Relaxed point defects in ScAl3C3 (P63/mmc)

Each is one defect in a periodic cell, named by the atoms that it adds and removes. Nearby atoms may have rearranged, and its site needn't be the most stable one. Unless it was free, the lattice is the bulk crystal's, which may come from another functional.

One interstitial C atom (Al54C55Sc18, charge -1, atomic moments summing to 0.5 μB), loosely relaxed in r2SCAN:
127
Lattice="10.0377 0 0 5.0189 8.6929 0 0 0 16.7203" pbc="T T T"
Sc 0.021 0.02 0.021
Sc 5.021 2.911 0.009
Sc 8.384 2.903 0.016
Sc 3.348 5.782 0.002
Sc 6.695 5.805 0.043
Sc 11.687 8.684 0.019
C 1.674 0.975 1.394
C 8.372 0.978 1.417
C 3.339 3.852 1.367
C 6.701 3.857 1.422
C 10.032 3.859 1.381
C 8.356 6.75 1.419
C 5.018 0.972 1.521
C 5.023 6.765 1.545
C 11.71 6.759 1.508
Al 3.3 1.963 2.173
Al 6.732 1.953 2.168
Al 10.066 1.953 2.195
Al 5.009 4.779 2.176
Al 8.386 4.824 2.196
Al 11.711 4.774 2.169
Al 9.998 7.7 2.152
Al 6.737 7.769 2.186
Al 13.383 7.772 2.156
Al 5.032 0.97 3.993
Al 5.034 6.768 3.97
Al 11.723 6.768 4.006
Al 8.389 0.976 4.249
C 3.365 1.943 4.158
C 6.707 1.933 4.174
C 10.053 1.941 4.188
C 5.038 4.84 4.167
C 8.374 4.832 4.182
C 11.733 4.839 4.152
C 6.699 7.732 4.177
C 10.043 7.728 4.16
C 13.395 7.734 4.167
Al 6.706 3.871 4.261
Al 8.37 6.763 4.292
Al 1.694 0.974 4.403
Al 3.37 3.878 4.401
Al 10.058 3.88 4.421
Al 3.458 1.899 6.15
Al 11.741 4.938 6.149
Al 6.689 1.926 6.189
Al 10.044 1.934 6.227
Al 8.359 4.834 6.212
Al 5.07 4.9 6.187
Al 6.67 7.697 6.195
Al 13.409 7.704 6.175
Al 10.087 7.754 6.16
C 1.737 0.966 6.735
C 3.402 3.907 6.726
C 10.081 3.922 6.712
C 5.056 0.959 6.929
C 8.377 0.964 6.883
C 6.705 3.877 6.869
C 8.384 6.777 6.858
C 11.732 6.794 6.926
C 5.038 6.783 6.977
Sc 1.812 2.967 8.153
Sc 3.373 0.023 8.33
Sc 6.692 0.001 8.342
Sc 10.061 5.792 8.321
Sc 10.013 0.019 8.387
Sc 8.405 2.837 8.412
Sc 5.061 2.883 8.37
Sc 6.685 5.771 8.399
Sc 13.384 5.828 8.373
C 10.451 2.136 9.355
C 3.404 1.942 9.719
C 6.623 1.907 9.775
C 8.386 4.803 9.758
C 11.734 4.845 9.77
C 13.338 7.704 9.779
C 5.038 4.835 9.925
C 10.034 7.718 9.916
C 6.682 7.755 9.902
C 9.598 1.767 10.328
Al 1.816 1.032 10.494
Al 4.993 1.03 10.539
Al 3.316 3.819 10.515
Al 10.078 3.98 10.524
Al 8.365 6.714 10.514
Al 11.746 6.726 10.537
Al 4.95 6.819 10.54
Al 6.75 3.791 10.552
Al 8.007 0.791 10.693
Al 5.024 4.83 12.302
Al 6.679 7.741 12.333
Al 10.025 7.724 12.324
Al 9.927 1.864 12.377
C 1.647 0.988 12.502
C 10.032 3.835 12.519
C 3.356 3.865 12.535
C 5.014 6.762 12.549
C 8.352 6.761 12.528
C 8.255 0.902 12.65
C 4.984 0.959 12.554
C 6.688 3.856 12.558
Al 11.709 4.806 12.635
C 11.686 6.738 12.555
Al 8.36 4.825 12.69
Al 3.323 1.936 12.778
Al 6.636 1.933 12.826
Al 13.361 7.678 12.818
Al 1.601 0.933 14.521
Al 10.035 3.802 14.535
Al 3.385 3.91 14.546
Al 8.351 6.807 14.533
Al 4.985 0.89 14.567
Al 8.36 0.961 14.605
Al 6.646 3.912 14.571
Al 5.076 6.723 14.554
Al 11.629 6.75 14.563
C 3.319 1.926 15.145
C 6.649 1.931 15.199
C 8.365 4.836 15.186
C 11.699 4.815 15.221
C 13.37 7.688 15.208
C 10.018 1.91 15.297
C 6.686 7.727 15.314
C 10.019 7.719 15.349
C 5.019 4.842 15.352
Sc 11.703 2.89 16.692
Sc 10.011 5.774 16.712
Sc 8.33 8.684 16.714

One interstitial Sc atom (Al54C54Sc19, charge +3), loosely relaxed in r2SCAN:
127
Lattice="10.0377 0 0 5.0189 8.6929 0 0 0 16.7203" pbc="T T T"
Sc 5.022 2.897 0.063
C 10.035 3.942 1.3
C 8.433 6.718 1.299
C 11.64 6.719 1.295
C 1.623 0.933 1.427
C 8.416 0.929 1.432
C 5.014 6.822 1.431
C 5.019 0.942 1.539
C 3.327 3.874 1.543
C 6.709 3.873 1.551
Al 10.039 2.201 2.08
Al 8.424 4.863 2.148
Al 11.647 4.864 2.147
Al 6.926 7.591 2.08
Al 13.145 7.588 2.078
Al 10.037 7.652 2.148
Al 3.266 1.883 2.168
Al 6.772 1.88 2.168
Al 5.016 4.924 2.171
Sc 15.051 8.685 3.053
Al 5.016 0.962 3.92
Al 3.342 3.862 3.918
Al 6.69 3.862 3.91
C 10.035 1.894 4.155
C 3.382 1.952 4.188
C 6.645 1.953 4.188
C 5.015 4.779 4.191
C 8.356 4.823 4.166
C 11.712 4.824 4.164
C 6.661 7.741 4.154
C 10.035 7.728 4.165
C 13.408 7.741 4.151
Al 10.037 3.879 4.43
Al 8.379 6.751 4.434
Al 11.694 6.751 4.441
Al 1.789 1.032 4.591
Al 8.241 1.036 4.599
Al 5.019 6.621 4.6
Al 3.47 2.002 6.208
Al 6.562 2.003 6.206
Al 5.016 4.674 6.209
Al 8.283 4.78 6.184
Al 11.791 4.781 6.184
Al 10.036 7.82 6.185
Al 10.038 1.946 6.255
Al 6.705 7.717 6.256
Al 13.368 7.717 6.258
C 1.706 0.984 6.752
C 8.335 0.985 6.751
C 10.04 3.868 6.78
C 5.02 6.724 6.752
C 8.371 6.76 6.777
C 11.705 6.759 6.769
C 5.017 0.99 7.016
C 3.362 3.847 7.017
C 6.673 3.849 7.019
Sc 10.035 5.789 8.309
Sc 3.37 0.002 8.374
Sc 6.665 0.004 8.381
Sc 1.687 2.913 8.372
Sc 8.338 2.908 8.373
Sc 3.338 5.765 8.382
Sc 6.688 5.76 8.377
Sc 5.016 8.688 8.404
Sc 5.011 2.893 8.457
C 10.043 1.928 9.731
C 8.38 4.839 9.713
C 11.705 4.84 9.714
C 6.693 7.733 9.727
C 10.045 7.716 9.713
C 13.392 7.733 9.719
C 3.334 1.925 9.888
C 6.713 1.923 9.872
C 5.021 4.855 9.869
Al 1.639 0.945 10.516
Al 5.024 0.906 10.524
Al 8.403 0.944 10.518
Al 3.298 3.897 10.525
Al 6.742 3.894 10.523
Al 10.04 3.885 10.518
Al 5.021 6.807 10.52
Al 8.386 6.752 10.519
Al 11.697 6.752 10.522
Al 3.348 1.933 12.323
Al 6.698 1.933 12.346
Al 5.022 4.835 12.352
C 1.678 0.97 12.514
C 5.025 0.974 12.512
C 8.373 0.97 12.514
C 3.355 3.866 12.513
C 6.695 3.866 12.513
C 10.044 3.87 12.509
C 5.026 6.767 12.515
C 8.372 6.766 12.509
C 11.718 6.766 12.51
Al 10.043 1.935 12.607
Al 6.697 7.731 12.615
Al 13.389 7.731 12.637
Al 8.365 4.83 12.687
Al 11.72 4.831 12.692
Al 10.043 7.735 12.692
Al 1.705 0.986 14.514
Al 5.018 1.04 14.506
Al 8.34 0.988 14.516
Al 3.41 3.826 14.507
Al 6.636 3.831 14.509
Al 10.041 3.847 14.521
Al 5.024 6.728 14.517
Al 8.353 6.772 14.521
Al 11.727 6.77 14.522
C 10.041 1.938 15.202
C 8.348 4.82 15.153
C 11.735 4.819 15.152
C 6.697 7.728 15.198
C 13.387 7.729 15.186
C 10.042 7.753 15.151
C 3.361 1.941 15.319
C 6.684 1.942 15.313
C 5.024 4.818 15.313
Sc 3.363 0.011 16.643
Sc 6.67 0.012 16.643
Sc 1.692 2.904 16.643
Sc 8.347 2.905 16.641
Sc 3.345 5.769 16.642
Sc 6.692 5.774 16.642
Sc 10.035 5.792 16.639
Sc -0.001 0 16.67

One interstitial Al atom (Al55C54Sc18, charge +3), loosely relaxed in r2SCAN:
127
Lattice="10.0377 0 0 5.0189 8.6929 0 0 0 16.7203" pbc="T T T"
Sc 0.001 0 0.014
Sc 5.021 2.897 0.075
C 10.035 3.92 1.333
C 8.412 6.729 1.332
C 11.659 6.731 1.327
C 1.606 0.925 1.466
C 5.019 0.943 1.546
C 8.431 0.918 1.477
C 5.014 6.843 1.482
C 3.327 3.872 1.551
C 6.706 3.873 1.562
Al 10.034 2.143 2.102
Al 6.874 7.616 2.103
Al 13.195 7.615 2.105
Al 3.27 1.884 2.182
Al 6.769 1.882 2.183
Al 5.014 4.92 2.184
Al 8.42 4.861 2.157
Al 11.651 4.863 2.157
Al 10.037 7.656 2.158
Al 15.051 8.688 3.138
Al 5.016 0.96 3.941
Al 3.341 3.862 3.934
Al 6.689 3.861 3.922
C 10.034 1.829 4.139
C 6.603 7.771 4.141
C 13.461 7.77 4.142
C 3.379 1.949 4.195
C 6.649 1.95 4.196
C 5.015 4.78 4.197
C 8.355 4.822 4.166
C 11.709 4.824 4.165
C 10.034 7.725 4.166
Al 10.036 3.853 4.396
Al 8.356 6.763 4.402
Al 11.717 6.763 4.412
Al 1.782 1.027 4.58
Al 8.25 1.028 4.583
Al 5.016 6.628 4.583
Al 3.466 2 6.213
Al 6.566 2.003 6.212
Al 5.017 4.681 6.213
Al 8.291 4.784 6.176
Al 11.782 4.786 6.177
Al 10.034 7.81 6.178
Al 10.035 1.93 6.256
Al 6.689 7.724 6.256
Al 13.383 7.723 6.258
C 1.707 0.986 6.756
C 8.332 0.985 6.758
C 10.041 3.855 6.763
C 5.021 6.721 6.76
C 8.358 6.765 6.761
C 11.714 6.765 6.752
C 5.017 0.986 7.013
C 3.36 3.849 7.015
C 6.675 3.852 7.019
Sc 10.034 5.789 8.314
Sc 3.367 0.004 8.373
Sc 6.668 0.006 8.383
Sc 1.689 2.91 8.372
Sc 8.337 2.904 8.375
Sc 3.341 5.766 8.382
Sc 6.683 5.761 8.381
Sc 15.053 8.689 8.411
Sc 5.011 2.893 8.457
C 10.043 1.926 9.741
C 8.383 4.84 9.721
C 11.702 4.843 9.72
C 6.69 7.735 9.736
C 10.044 7.714 9.719
C 13.396 7.734 9.726
C 3.337 1.925 9.892
C 6.712 1.925 9.879
C 5.019 4.853 9.878
Al 1.643 0.947 10.53
Al 5.024 0.907 10.533
Al 8.401 0.944 10.534
Al 3.298 3.895 10.533
Al 6.74 3.894 10.531
Al 10.041 3.88 10.525
Al 5.02 6.806 10.536
Al 8.38 6.755 10.527
Al 11.704 6.758 10.53
Al 3.348 1.933 12.349
Al 6.699 1.931 12.368
Al 5.022 4.837 12.37
C 1.679 0.97 12.531
C 5.025 0.973 12.528
C 8.373 0.97 12.532
C 3.355 3.867 12.528
C 6.695 3.866 12.527
C 10.044 3.87 12.522
C 5.025 6.768 12.533
C 8.373 6.766 12.522
C 11.718 6.766 12.523
Al 10.043 1.935 12.623
Al 6.696 7.731 12.635
Al 8.365 4.831 12.68
Al 11.719 4.831 12.691
Al 10.043 7.733 12.695
Al 13.389 7.731 12.668
Al 1.7 0.984 14.537
Al 5.019 1.033 14.528
Al 8.344 0.986 14.539
Al 3.403 3.83 14.528
Al 6.641 3.834 14.527
Al 10.041 3.852 14.535
Al 5.027 6.733 14.541
Al 8.356 6.768 14.536
Al 11.722 6.769 14.538
C 10.039 1.94 15.223
C 8.35 4.82 15.184
C 11.732 4.823 15.18
C 6.701 7.727 15.217
C 10.04 7.749 15.178
C 13.386 7.727 15.199
C 3.358 1.94 15.338
C 6.688 1.941 15.335
C 5.024 4.822 15.334
Sc 3.361 0.005 16.668
Sc 6.671 0.003 16.664
Sc 1.683 2.907 16.663
Sc 8.356 2.91 16.66
Sc 3.338 5.775 16.662
Sc 6.701 5.779 16.658
Sc 10.035 5.792 16.667

C in place of one Sc atom (Al54C55Sc17, charge +1), loosely relaxed in r2SCAN:
126
Lattice="10.0377 0 0 5.0189 8.6929 0 0 0 16.7203" pbc="T T T"
Sc 6.786 0.002 0
Sc 13.388 5.825 0.022
Sc 8.587 8.683 0.004
Sc 6.661 5.709 0.097
Sc 10.034 5.785 0.078
C 1.475 0.744 1.102
C 4.989 0.962 1.396
C 3.324 3.782 1.368
C 6.664 3.835 1.375
C 10.048 3.8 1.465
C 8.376 6.739 1.534
C 11.73 6.743 1.496
C 8.245 0.988 1.6
C 5.005 6.596 1.654
Al 9.966 1.848 2.102
Al 13.446 7.735 2.113
Al 3.486 1.998 2.226
Al 6.608 1.976 2.209
Al 4.989 4.683 2.223
Al 8.323 4.746 2.189
Al 11.761 4.757 2.177
Al 6.642 7.619 2.164
Al 10.069 7.753 2.198
Al 4.991 6.695 3.947
Al 8.319 0.944 3.953
Al 8.369 6.738 4.024
Al 11.731 6.743 4.049
C 10.029 1.882 4.128
Al 10.037 3.82 4.083
C 3.312 1.89 4.173
C 6.657 1.922 4.212
C 4.998 4.769 4.218
C 8.359 4.797 4.183
C 11.698 4.805 4.172
C 6.677 7.687 4.158
C 10.041 7.7 4.188
C 13.385 7.707 4.171
Al 5.008 0.936 4.407
Al 3.323 3.839 4.444
Al 6.681 3.846 4.432
Al 1.645 0.916 4.46
Al 3.328 1.908 6.221
Al 6.735 1.885 6.207
Al 9.954 1.936 6.171
Al 8.398 4.848 6.204
Al 5.009 4.883 6.206
Al 11.642 4.857 6.185
Al 6.671 7.622 6.182
Al 10.032 7.65 6.198
Al 13.393 7.726 6.157
C 1.642 0.93 6.767
C 5.005 0.936 6.824
C 3.317 3.862 6.788
C 6.693 3.865 6.827
C 10.02 3.864 6.937
C 8.357 0.95 6.972
C 8.358 6.742 6.988
C 11.697 6.747 6.963
C 5.01 6.752 6.987
Sc 5.02 2.9 8.325
Sc 11.682 2.907 8.336
Sc 13.374 5.82 8.342
Sc 3.336 0.001 8.359
Sc 6.713 0.001 8.354
Sc 10.01 0.001 8.368
Sc 8.356 2.874 8.379
Sc 6.661 5.791 8.386
Sc 10.04 5.794 8.389
C 10.037 1.943 9.728
C 3.342 1.955 9.716
C 13.381 7.746 9.749
C 6.684 1.949 9.759
C 5.011 4.834 9.771
C 8.337 4.834 9.929
C 11.72 4.825 9.883
C 6.668 7.761 9.946
C 10.03 7.761 9.893
Al 5.013 1.049 10.52
Al 1.662 1.075 10.539
Al 3.394 3.845 10.516
Al 6.623 3.838 10.534
Al 10.033 3.815 10.512
Al 8.356 6.787 10.495
Al 11.756 6.806 10.51
Al 8.375 0.969 10.562
Al 4.938 6.757 10.552
Al 11.709 4.848 12.292
Al 8.346 4.853 12.272
Al 6.671 7.781 12.261
Al 10.034 7.76 12.311
C 5.032 0.995 12.529
C 8.377 0.987 12.549
C 3.353 3.9 12.535
C 6.688 3.889 12.547
C 10.028 3.926 12.499
C 8.341 6.803 12.543
C 11.687 6.773 12.505
C 1.67 1.011 12.557
C 5.022 6.816 12.588
Al 3.36 1.96 12.732
Al 6.717 1.951 12.667
Al 5.026 4.878 12.666
Al 10.016 1.999 12.77
Al 13.344 7.751 12.762
Al 5.06 0.935 14.521
Al 6.748 3.933 14.542
Al 3.302 3.958 14.53
Al 10.011 4.01 14.496
Al 8.521 6.687 14.486
Al 11.632 6.722 14.51
Al 8.433 0.959 14.607
Al 1.628 1.079 14.552
Al 4.954 6.857 14.616
C 10.026 2.099 15.065
C 13.268 7.709 15.115
C 6.72 1.947 15.223
C 3.368 1.963 15.156
C 5.032 4.901 15.235
C 8.348 4.908 15.349
C 11.686 4.863 15.342
C 10.016 7.731 15.318
C 6.489 7.971 15.614
Sc 5.013 2.902 16.641
Sc 11.672 2.982 16.627
C 1.258 0.018 16.712
Sc 8.369 2.874 16.693

C in place of one Sc atom (Al54C55Sc17, charge -1), loosely relaxed in r2SCAN:
126
Lattice="10.0377 0 0 5.0189 8.6929 0 0 0 16.7203" pbc="T T T"
Sc 1.649 2.849 0.003
Sc 8.384 2.873 0.008
Sc 13.248 5.652 0.018
C 14.395 7.566 0.016
Sc 6.663 0.035 0.069
Sc 10.01 5.795 0.064
C 4.944 6.982 1.111
C 5.001 0.997 1.387
C 6.627 3.917 1.375
C 9.996 3.841 1.483
C 3.321 3.864 1.502
C 8.343 6.768 1.527
C 1.733 1.038 1.619
C 8.226 1.052 1.646
C 11.694 6.756 1.587
Al 10.006 1.863 2.088
Al 6.642 7.803 2.06
Al 13.346 7.804 2.146
Al 3.411 1.946 2.19
Al 6.57 2.018 2.205
Al 4.992 4.754 2.165
Al 8.283 4.789 2.159
Al 11.671 4.775 2.183
Al 10.006 7.805 2.176
Al 1.667 0.997 3.908
Al 8.314 1.013 3.93
Al 8.323 6.774 3.952
Al 11.688 6.764 3.951
Al 10.004 3.844 4.069
C 4.993 4.878 4.148
C 6.649 7.741 4.119
C 3.342 1.947 4.204
C 10.012 1.923 4.162
C 6.642 1.967 4.212
Al 3.324 3.879 4.16
C 8.341 4.84 4.162
C 11.674 4.829 4.18
C 10.007 7.73 4.177
C 13.352 7.752 4.156
Al 5 0.97 4.414
Al 6.67 3.894 4.409
Al 4.988 6.807 4.456
Al 3.277 1.948 6.191
Al 6.734 1.913 6.202
Al 10.034 1.915 6.153
Al 4.963 4.827 6.194
Al 8.41 4.879 6.172
Al 11.677 4.853 6.181
Al 10.028 7.666 6.189
Al 6.751 7.786 6.153
Al 13.295 7.784 6.175
C 5.011 0.953 6.826
C 6.688 3.89 6.779
C 5.002 6.79 6.76
C 3.318 3.881 6.905
C 10.028 3.875 6.935
C 1.663 0.971 6.969
C 8.358 0.965 6.986
C 8.369 6.765 6.964
C 11.695 6.766 6.994
Sc 5.012 2.897 8.338
Sc 8.389 2.89 8.345
Sc 6.702 5.809 8.323
Sc 0.014 0.019 8.353
Sc 3.329 0.02 8.371
Sc 6.696 0.024 8.381
Sc 1.669 2.88 8.371
Sc 3.346 5.789 8.363
Sc 10.038 5.789 8.388
C 10.05 1.93 9.747
C 5.04 4.822 9.73
C 6.701 7.721 9.737
C 3.362 1.932 9.786
C 6.701 1.943 9.756
C 8.363 4.82 9.895
C 11.742 4.822 9.886
C 10.057 7.746 9.941
C 13.424 7.73 9.966
Al 5.044 1.038 10.549
Al 3.412 3.842 10.542
Al 6.652 3.829 10.533
Al 10.065 3.802 10.526
Al 5.117 6.712 10.548
Al 11.738 6.748 10.519
Al 8.325 6.789 10.517
Al 1.661 0.948 10.569
Al 8.393 1.043 10.563
Al 8.381 4.819 12.31
Al 10.071 7.727 12.306
Al 13.443 7.723 12.269
Al 11.738 4.826 12.398
C 3.366 3.844 12.547
C 6.719 3.841 12.546
C 10.061 3.882 12.513
C 8.422 6.743 12.507
C 1.688 0.949 12.555
C 8.413 0.944 12.594
C 5.046 0.962 12.56
C 5.06 6.747 12.569
C 11.767 6.773 12.581
Al 3.349 1.903 12.652
Al 6.734 1.899 12.768
Al 10.078 1.954 12.812
Al 5.037 4.806 12.788
Al 6.758 7.711 12.794
Al 6.8 3.873 14.548
Al 10.045 3.948 14.525
Al 8.494 6.707 14.509
Al 1.639 0.912 14.628
Al 5.029 0.88 14.561
Al 8.493 0.936 14.632
Al 3.294 3.836 14.55
Al 11.616 6.685 14.568
Al 5.109 6.774 14.575
C 10.071 2.027 15.095
C 5.038 4.796 15.135
C 6.823 7.649 15.071
C 3.349 1.895 15.245
C 6.741 1.878 15.19
C 8.404 4.829 15.333
C 11.709 4.803 15.302
C 10.075 7.707 15.356
C 13.62 7.754 15.611
Sc 5.025 2.904 16.647
Sc 6.743 5.795 16.64
Sc 3.356 0.004 16.694

C in place of one Sc atom (Al54C55Sc17, charge -3, atomic moments summing to 1 μB), loosely relaxed in r2SCAN:
126
Lattice="10.0377 0 0 5.0189 8.6929 0 0 0 16.7203" pbc="T T T"
Sc 6.698 0.004 0.002
Sc 3.352 5.798 -0.001
Sc 10.033 5.793 0.036
C 1.129 0.653 0.755
C 5.024 1 1.367
C 6.666 3.849 1.357
C 3.38 3.856 1.367
C 10.034 3.827 1.524
C 8.332 6.779 1.513
C 11.705 6.76 1.539
C 8.236 1.009 1.628
C 4.993 6.631 1.631
C 1.945 1.121 1.712
Al 9.951 1.867 2.088
Al 8.273 4.781 2.139
Al 11.783 4.761 2.143
Al 6.598 7.687 2.091
Al 10.01 7.824 2.144
Al 13.451 7.766 2.058
Al 6.599 1.986 2.183
Al 5.02 4.724 2.183
Al 3.551 2.054 2.262
Al 8.317 0.955 3.912
Al 10.031 3.845 3.942
Al 4.986 6.725 3.91
Al 11.713 6.763 3.893
Al 8.345 6.763 3.966
C 10.018 1.908 4.124
C 8.355 4.822 4.15
C 6.663 7.719 4.127
C 13.369 7.718 4.148
Al 1.688 0.973 4.239
C 3.371 1.947 4.226
C 6.665 1.937 4.199
C 5.011 4.803 4.2
C 11.696 4.823 4.153
C 10.025 7.718 4.154
Al 5.023 0.952 4.444
Al 3.335 3.876 4.443
Al 6.684 3.859 4.41
Al 9.987 1.937 6.142
Al 6.668 7.683 6.144
Al 13.375 7.723 6.133
Al 3.321 1.918 6.215
Al 6.752 1.896 6.191
Al 5.018 4.9 6.19
Al 8.415 4.855 6.173
Al 11.627 4.871 6.17
Al 10.034 7.635 6.171
C 5.024 0.933 6.784
C 1.65 0.954 6.806
C 3.32 3.886 6.785
C 6.703 3.871 6.788
C 8.362 0.954 6.946
C 10.022 3.867 6.95
C 8.358 6.745 6.944
C 5.006 6.765 6.948
C 11.692 6.75 6.974
Sc 5.021 2.898 8.318
Sc 13.386 5.814 8.344
Sc 11.727 8.685 8.348
Sc 15.035 8.681 8.348
Sc 8.367 2.868 8.366
Sc 11.683 2.875 8.356
Sc 6.667 5.813 8.361
Sc 10.028 5.791 8.4
Sc 8.332 8.681 8.355
C 3.342 1.932 9.707
C 6.677 1.938 9.739
C 10.037 1.916 9.724
C 5.015 4.815 9.741
C 6.676 7.738 9.724
C 13.392 7.735 9.74
C 8.34 4.817 9.913
C 11.724 4.812 9.894
C 10.028 7.751 9.891
Al 5.005 1.038 10.532
Al 3.399 3.817 10.531
Al 6.62 3.825 10.533
Al 10.036 3.784 10.517
Al 8.293 6.802 10.516
Al 11.766 6.795 10.512
Al 1.653 0.956 10.57
Al 8.368 0.956 10.566
Al 5.01 6.77 10.564
Al 8.356 4.826 12.281
Al 11.706 4.824 12.308
Al 10.03 7.728 12.312
C 5.004 0.971 12.548
C 8.363 0.958 12.549
C 3.341 3.852 12.547
C 6.684 3.862 12.547
C 10.032 3.884 12.495
C 5.009 6.768 12.549
C 8.377 6.751 12.495
C 11.692 6.753 12.505
C 1.648 0.955 12.554
Al 3.298 1.906 12.815
Al 6.7 1.917 12.761
Al 10.027 1.952 12.824
Al 5.008 4.847 12.76
Al 6.702 7.712 12.823
Al 13.359 7.715 12.784
Al 10.019 3.966 14.506
Al 8.443 6.696 14.506
Al 11.628 6.714 14.525
Al 5.017 0.876 14.554
Al 8.425 0.91 14.631
Al 3.265 3.909 14.554
Al 6.754 3.901 14.551
Al 4.998 6.845 14.63
Al 1.541 0.892 14.693
C 9.989 2.055 15.02
C 6.772 7.625 15.023
C 13.283 7.67 15.099
C 3.319 1.917 15.164
C 6.691 1.913 15.177
C 5.002 4.841 15.177
C 8.377 4.839 15.342
C 11.673 4.84 15.336
C 10.028 7.69 15.335
Sc 5.006 2.892 16.654
Sc 8.37 2.875 16.687
Sc 11.689 2.883 16.681
Sc 6.674 5.816 16.686
Sc 8.348 8.68 16.675

C in place of one Sc atom (Al54C55Sc17, charge -5), loosely relaxed in r2SCAN:
126
Lattice="10.0377 0 0 5.0189 8.6929 0 0 0 16.7203" pbc="T T T"
Sc 3.276 0.049 0.039
Sc 6.685 0.009 0.011
Sc 1.679 2.81 0.045
Sc 3.35 5.786 0.008
Sc 10.036 5.793 0.04
C 1.157 0.669 0.671
C 5.064 1.013 1.379
C 3.409 3.885 1.377
C 6.678 3.858 1.368
C 10.035 3.826 1.548
C 8.33 6.783 1.543
C 11.699 6.755 1.539
C 8.239 0.999 1.62
C 4.985 6.636 1.628
C 1.966 1.139 1.792
Al 9.998 1.806 2.012
Al 6.561 7.764 2.008
Al 13.443 7.761 2.045
Al 8.279 4.782 2.132
Al 11.79 4.756 2.142
Al 10.015 7.832 2.142
Al 6.617 1.989 2.175
Al 3.582 2.073 2.236
Al 5.03 4.736 2.176
Al 1.725 0.993 3.91
Al 8.335 0.958 3.888
Al 10.028 3.825 3.875
Al 4.997 6.739 3.884
Al 8.325 6.774 3.875
Al 11.708 6.76 3.884
C 10.03 1.896 4.114
C 8.363 4.828 4.146
C 6.657 7.736 4.117
C 13.365 7.716 4.147
C 6.679 1.94 4.196
C 3.388 1.957 4.216
C 5.02 4.813 4.197
C 11.695 4.817 4.15
C 10.019 7.72 4.151
Al 5.032 0.956 4.436
Al 3.343 3.882 4.437
Al 6.694 3.865 4.398
Al 10.031 1.912 6.119
Al 6.668 7.729 6.119
Al 13.377 7.723 6.131
Al 3.292 1.901 6.193
Al 6.76 1.899 6.182
Al 5.024 4.905 6.182
Al 8.422 4.862 6.161
Al 11.623 4.86 6.165
Al 10.02 7.638 6.165
C 5.024 0.937 6.782
C 3.322 3.884 6.779
C 6.706 3.872 6.79
C 1.659 0.956 6.922
C 8.369 0.951 6.944
C 5.007 6.77 6.949
C 10.023 3.862 6.951
C 8.355 6.748 6.953
C 11.686 6.748 6.967
Sc 5.015 2.899 8.314
Sc 6.667 5.825 8.347
Sc 13.385 5.815 8.342
Sc 11.73 8.686 8.345
Sc 15.046 8.687 8.348
Sc 8.38 2.863 8.353
Sc 11.68 2.857 8.363
Sc 10.024 5.788 8.403
Sc 8.314 8.687 8.36
C 3.342 1.932 9.717
C 6.671 1.938 9.737
C 10.029 1.92 9.735
C 5.01 4.813 9.739
C 6.676 7.728 9.734
C 13.385 7.73 9.746
C 8.339 4.815 9.901
C 11.721 4.811 9.896
C 10.029 7.747 9.898
Al 4.999 1.037 10.541
Al 3.395 3.814 10.541
Al 6.621 3.827 10.533
Al 10.03 3.785 10.529
Al 8.292 6.795 10.527
Al 11.762 6.789 10.522
Al 1.645 0.95 10.585
Al 8.362 0.958 10.566
Al 5.01 6.766 10.567
Al 8.354 4.825 12.315
Al 11.701 4.821 12.333
Al 10.025 7.726 12.324
C 8.352 0.956 12.545
C 6.678 3.859 12.548
C 10.028 3.878 12.504
C 8.372 6.749 12.504
C 5.002 6.76 12.547
C 11.688 6.75 12.513
C 1.639 0.948 12.56
C 4.992 0.969 12.555
C 3.333 3.841 12.555
Al 6.689 1.913 12.792
Al 4.998 4.839 12.795
Al 13.356 7.714 12.79
Al 3.276 1.892 12.859
Al 10.029 1.94 12.864
Al 6.694 7.717 12.863
Al 10.03 3.953 14.527
Al 8.438 6.708 14.525
Al 11.629 6.717 14.539
Al 4.998 0.871 14.57
Al 8.408 0.908 14.636
Al 3.25 3.896 14.57
Al 6.756 3.902 14.559
Al 4.988 6.83 14.637
Al 1.507 0.872 14.848
C 9.958 2.048 15.004
C 6.753 7.6 15.004
C 13.285 7.672 15.093
C 3.329 1.923 15.176
C 6.68 1.912 15.165
C 4.995 4.829 15.163
C 8.379 4.837 15.332
C 11.67 4.841 15.329
C 10.024 7.688 15.332
Sc 5.022 2.9 16.638
Sc 8.402 2.857 16.698
Sc 6.674 5.849 16.694
